Relaxed structures from a DFT study of the etch step *Al + *Cl → AlCl(g) (the Al is an adatom, and takes Cl from the terrace) on NiAl(110) with 1.1 Cl per nm² on its terrace

They can include metastable forms and reference structures, such as a clean host or a free molecule. Learned potentials proposed many of the starting structures, and made any amorphous part.

A slab (33 Al, 1 Cl and 32 Ni atoms), relaxed in r2SCAN+rVV10 with the first 32 atoms held:
66
Lattice="11.4299 0 0 -5.7149 8.0822 0 0 0 20" pbc="T T F"
Al 1.429 0 6
Al 4.286 0 6
Al 7.144 0 6
Al 10.001 0 6
Ni 0 2.021 6
Ni 2.857 2.021 6
Ni 5.715 2.021 6
Ni 8.572 2.021 6
Al -1.429 4.041 6
Al 1.429 4.041 6
Al 4.286 4.041 6
Al 7.144 4.041 6
Ni -2.857 6.062 6
Ni 0 6.062 6
Ni 2.857 6.062 6
Ni 5.715 6.062 6
Ni 0 0 8.021
Ni 2.857 0 8.021
Ni 5.715 0 8.021
Ni 8.572 0 8.021
Al -1.429 2.021 8.021
Al 1.429 2.021 8.021
Al 4.286 2.021 8.021
Al 7.144 2.021 8.021
Ni -2.857 4.041 8.021
Ni 0 4.041 8.021
Ni 2.858 4.041 8.021
Ni 5.715 4.041 8.021
Al -4.286 6.062 8.021
Al -1.429 6.062 8.021
Al 1.429 6.062 8.021
Al 4.286 6.062 8.021
Ni -0.002 1.999 10.022
Ni 2.855 2.02 10.019
Ni 5.715 2.022 10.016
Ni 8.575 2.003 10.03
Al -1.426 4.037 10.028
Al 4.286 4.019 10.028
Al 7.152 4.032 10.025
Ni -2.844 6.049 10.004
Ni -0.009 6.053 10.005
Al -4.289 8.066 10.042
Al -1.429 8.081 10.021
Al 1.432 8.079 10.044
Al 4.284 8.065 10.027
Al 1.419 4.031 10.055
Ni 2.869 6.052 10.057
Ni 5.7 6.051 10.056
Ni 5.679 0.01 11.936
Ni 5.735 4.016 11.932
Ni 8.571 4.034 11.941
Ni -2.824 8.05 11.933
Ni 8.577 0.039 11.974
Ni -0.014 4.038 12.037
Ni 2.856 4.013 12.02
Al 1.389 6.121 12.048
Ni 5.71 8.075 11.966
Al 1.44 1.934 12.08
Al 4.283 2.005 12.149
Al 7.13 2.018 12.137
Al -1.425 2.083 12.062
Al 4.286 5.939 12.135
Al -4.247 6.033 12.099
Al -1.426 6.058 12.144
Al 1.441 4.05 13.866
Cl 4.284 7.478 13.867

A slab (33 Al, 1 Cl and 32 Ni atoms), relaxed in r2SCAN+rVV10 with the first 32 atoms held:
66
Lattice="11.4299 0 0 -5.7149 8.0822 0 0 0 20" pbc="T T F"
Al 1.429 0 6
Al 4.286 0 6
Al 7.144 0 6
Al 10.001 0 6
Ni 0 2.021 6
Ni 2.857 2.021 6
Ni 5.715 2.021 6
Ni 8.572 2.021 6
Al -1.429 4.041 6
Al 1.429 4.041 6
Al 4.286 4.041 6
Al 7.144 4.041 6
Ni -2.857 6.062 6
Ni 0 6.062 6
Ni 2.857 6.062 6
Ni 5.715 6.062 6
Ni 0 0 8.021
Ni 2.857 0 8.021
Ni 5.715 0 8.021
Ni 8.572 0 8.021
Al -1.429 2.021 8.021
Al 1.429 2.021 8.021
Al 4.286 2.021 8.021
Al 7.144 2.021 8.021
Ni -2.857 4.041 8.021
Ni 0 4.041 8.021
Ni 2.858 4.041 8.021
Ni 5.715 4.041 8.021
Al -4.286 6.062 8.021
Al -1.429 6.062 8.021
Al 1.429 6.062 8.021
Al 4.286 6.062 8.021
Al 7.144 0.003 10.023
Ni -0.005 1.999 10.022
Ni 2.862 1.999 10.022
Ni 5.705 2.021 10.016
Ni 8.582 2.021 10.016
Al -1.413 4.03 10.027
Al 4.27 4.031 10.027
Al 7.144 4.017 10.037
Ni 0.008 6.053 9.997
Ni 2.849 6.053 9.998
Al -4.286 8.056 10.03
Al -1.431 8.069 10.042
Al 4.288 8.069 10.041
Al 1.429 4.035 10.058
Ni -2.861 6.046 10.056
Ni 5.719 6.046 10.056
Ni 5.726 0.005 11.934
Ni 8.562 0.005 11.933
Ni -2.822 4.01 11.933
Ni 5.679 4.011 11.933
Al 1.429 2.001 12.005
Ni -0.013 4.014 12.046
Ni 2.87 4.014 12.046
Ni -2.833 8.067 11.968
Ni 5.688 8.068 11.967
Al 4.295 1.993 12.142
Al 7.144 2.019 12.14
Al 9.992 1.993 12.143
Al 7.144 5.918 12.133
Al -1.379 6.042 12.099
Al 4.237 6.042 12.1
Al 1.429 6.118 12.079
Al 1.429 4.02 13.888
Cl -4.282 7.455 13.869

A slab (33 Al, 1 Cl and 32 Ni atoms), relaxed in r2SCAN+rVV10 with the first 32 atoms held:
66
Lattice="11.4299 0 0 -5.7149 8.0822 0 0 0 20" pbc="T T F"
Al 1.429 0 6
Al 4.286 0 6
Al 7.144 0 6
Al 10.001 0 6
Ni 0 2.021 6
Ni 2.857 2.021 6
Ni 5.715 2.021 6
Ni 8.572 2.021 6
Al -1.429 4.041 6
Al 1.429 4.041 6
Al 4.286 4.041 6
Al 7.144 4.041 6
Ni -2.857 6.062 6
Ni 0 6.062 6
Ni 2.857 6.062 6
Ni 5.715 6.062 6
Ni 0 0 8.021
Ni 2.857 0 8.021
Ni 5.715 0 8.021
Ni 8.572 0 8.021
Al -1.429 2.021 8.021
Al 1.429 2.021 8.021
Al 4.286 2.021 8.021
Al 7.144 2.021 8.021
Ni -2.857 4.041 8.021
Ni 0 4.041 8.021
Ni 2.858 4.041 8.021
Ni 5.715 4.041 8.021
Al -4.286 6.062 8.021
Al -1.429 6.062 8.021
Al 1.429 6.062 8.021
Al 4.286 6.062 8.021
Al 1.427 0.013 10.042
Al 7.146 0.013 10.042
Al 10.001 0.025 10.029
Ni 2.866 2.03 9.998
Ni 5.707 2.03 9.998
Al -1.429 4.066 10.036
Al 1.445 4.052 10.026
Al 7.128 4.052 10.026
Ni -2.866 6.061 10.016
Ni 0.009 6.061 10.016
Ni 2.853 6.084 10.023
Ni 5.72 6.084 10.023
Al -1.429 8.08 10.022
Ni -0.003 2.037 10.055
Ni 8.576 2.037 10.055
Al 4.286 4.047 10.058
Ni 0.034 4.071 11.933
Ni 8.539 4.071 11.933
Ni -2.846 8.078 11.934
Ni -0.011 8.078 11.934
Ni 0.024 0.014 11.967
Ni 8.549 0.014 11.968
Ni 2.843 4.069 12.045
Ni 5.73 4.069 12.045
Al 4.286 6.081 12.006
Al 1.477 2.04 12.1
Al 4.286 1.965 12.079
Al 7.095 2.04 12.099
Al -1.429 2.163 12.132
Al -4.276 6.09 12.142
Al -1.429 6.063 12.142
Al 1.419 6.09 12.142
Cl 10 0.619 13.866
Al 4.286 4.064 13.885

A slab (33 Al, 1 Cl and 32 Ni atoms, net moment 0.4 μB), relaxed in r2SCAN+rVV10 with the first 32 atoms held:
66
Lattice="11.4299 0 0 -5.7149 8.0822 0 0 0 22.5" pbc="T T F"
Al 1.429 0 6
Al 4.286 0 6
Al 7.144 0 6
Al 10.001 0 6
Ni 0 2.021 6
Ni 2.857 2.021 6
Ni 5.715 2.021 6
Ni 8.572 2.021 6
Al -1.429 4.041 6
Al 1.429 4.041 6
Al 4.286 4.041 6
Al 7.144 4.041 6
Ni -2.857 6.062 6
Ni 0 6.062 6
Ni 2.857 6.062 6
Ni 5.715 6.062 6
Ni 0 0 8.021
Ni 2.857 0 8.021
Ni 5.715 0 8.021
Ni 8.572 0 8.021
Al -1.429 2.021 8.021
Al 1.429 2.021 8.021
Al 4.286 2.021 8.021
Al 7.144 2.021 8.021
Ni -2.857 4.041 8.021
Ni 0 4.041 8.021
Ni 2.858 4.041 8.021
Ni 5.715 4.041 8.021
Al -4.286 6.062 8.021
Al -1.429 6.062 8.021
Al 1.429 6.062 8.021
Al 4.286 6.062 8.021
Ni -0.002 2 10.023
Ni 2.854 2.02 10.019
Ni 5.716 2.021 10.017
Ni 8.576 2.002 10.03
Al -1.426 4.037 10.029
Al 1.419 4.031 10.049
Al 4.285 4.018 10.03
Al 7.152 4.032 10.025
Ni -2.845 6.049 10.005
Ni -0.008 6.051 10.004
Al -4.29 8.065 10.044
Al -1.429 8.08 10.021
Al 1.433 8.078 10.045
Al 4.285 8.065 10.027
Ni 5.699 6.05 10.057
Ni 2.87 6.051 10.056
Ni 5.68 0.01 11.936
Ni 5.738 4.015 11.932
Ni 8.57 4.033 11.942
Ni -2.823 8.049 11.933
Ni 8.579 0.037 11.974
Ni -0.006 4.037 12.034
Ni 2.845 4.011 12.017
Al 1.39 6.119 12.049
Ni 5.706 8.073 11.967
Al 1.44 1.933 12.082
Al 4.281 2.006 12.148
Al 7.131 2.016 12.137
Al -1.422 2.085 12.064
Al 4.282 5.933 12.136
Al -4.247 6.032 12.099
Al -1.424 6.055 12.144
Al 1.44 4.048 13.882
Cl 4.285 7.475 13.866

A slab (32 Al and 32 Ni atoms), relaxed in r2SCAN+rVV10 with the first 32 atoms held:
64
Lattice="11.4299 0 0 -5.7149 8.0822 0 0 0 22.5" pbc="T T F"
Al 1.429 0 6
Al 4.286 0 6
Al 7.144 0 6
Al 10.001 0 6
Ni 0 2.021 6
Ni 2.857 2.021 6
Ni 5.715 2.021 6
Ni 8.572 2.021 6
Al -1.429 4.041 6
Al 1.429 4.041 6
Al 4.286 4.041 6
Al 7.144 4.041 6
Ni -2.857 6.062 6
Ni 0 6.062 6
Ni 2.857 6.062 6
Ni 5.715 6.062 6
Ni 0 0 8.021
Ni 2.857 0 8.021
Ni 5.715 0 8.021
Ni 8.572 0 8.021
Al -1.429 2.021 8.021
Al 1.429 2.021 8.021
Al 4.286 2.021 8.021
Al 7.144 2.021 8.021
Ni -2.857 4.041 8.021
Ni 0 4.041 8.021
Ni 2.858 4.041 8.021
Ni 5.715 4.041 8.021
Al -4.286 6.062 8.021
Al -1.429 6.062 8.021
Al 1.429 6.062 8.021
Al 4.286 6.062 8.021
Al 1.429 0 10.039
Al 4.287 0 10.037
Al 7.144 0 10.039
Al 10.001 0 10.037
Ni 0 2.02 10.011
Ni 2.858 2.02 10.011
Ni 5.715 2.021 10.011
Ni 8.572 2.021 10.01
Al -1.429 4.041 10.039
Al 1.429 4.041 10.038
Al 4.286 4.041 10.039
Al 7.144 4.042 10.038
Ni -2.857 6.062 10.011
Ni 0 6.062 10.011
Ni 2.857 6.061 10.011
Ni 5.715 6.062 10.01
Ni 2.86 0 11.941
Ni 5.714 0 11.941
Ni 8.574 0 11.941
Ni 11.427 0 11.941
Ni -2.858 4.041 11.942
Ni 0 4.041 11.941
Ni 2.857 4.041 11.941
Ni 5.715 4.041 11.942
Al -1.429 2.021 12.134
Al 1.429 2.02 12.133
Al 4.287 2.021 12.134
Al 7.144 2.02 12.134
Al -4.286 6.063 12.133
Al -1.429 6.061 12.134
Al 1.429 6.062 12.134
Al 4.286 6.061 12.134

A slab (33 Al, 1 Cl and 32 Ni atoms), relaxed in r2SCAN+rVV10 with the first 32 atoms held:
66
Lattice="11.4299 0 0 -5.7149 8.0822 0 0 0 22.5" pbc="T T F"
Al 1.429 0 6
Al 4.286 0 6
Al 7.144 0 6
Al 10.001 0 6
Ni 0 2.021 6
Ni 2.857 2.021 6
Ni 5.715 2.021 6
Ni 8.572 2.021 6
Al -1.429 4.041 6
Al 1.429 4.041 6
Al 4.286 4.041 6
Al 7.144 4.041 6
Ni -2.857 6.062 6
Ni 0 6.062 6
Ni 2.857 6.062 6
Ni 5.715 6.062 6
Ni 0 0 8.021
Ni 2.857 0 8.021
Ni 5.715 0 8.021
Ni 8.572 0 8.021
Al -1.429 2.021 8.021
Al 1.429 2.021 8.021
Al 4.286 2.021 8.021
Al 7.144 2.021 8.021
Ni -2.857 4.041 8.021
Ni 0 4.041 8.021
Ni 2.858 4.041 8.021
Ni 5.715 4.041 8.021
Al -4.286 6.062 8.021
Al -1.429 6.062 8.021
Al 1.429 6.062 8.021
Al 4.286 6.062 8.021
Al 4.287 0 10.027
Al 7.144 0.008 10.032
Al 10.001 0 10.026
Ni 0 2.032 10.02
Ni 2.858 2.032 10.02
Ni 5.71 2.027 10.017
Ni 8.577 2.027 10.016
Al -1.428 4.041 10.047
Al 1.429 4.041 10.032
Al 4.286 4.041 10.047
Al 7.144 4.042 10.046
Ni 0.001 6.049 10.02
Ni 2.856 6.049 10.02
Ni -2.851 6.056 10.017
Ni 5.709 6.056 10.016
Al -4.286 8.074 10.033
Ni 5.695 0.028 11.934
Ni 8.593 0.028 11.934
Ni -2.835 8.054 11.933
Ni 5.692 8.054 11.933
Ni -2.856 4.041 11.953
Ni 0.028 4.041 12.011
Ni 2.83 4.041 12.011
Ni 5.714 4.041 11.953
Al 1.429 1.932 12.078
Al -1.413 2.026 12.144
Al 4.271 2.026 12.144
Al 7.144 2.029 12.135
Al -1.413 6.057 12.144
Al 1.429 6.149 12.079
Al 4.27 6.057 12.144
Al 7.143 6.054 12.134
Al 1.428 4.04 13.875
Cl 1.428 4.039 15.959
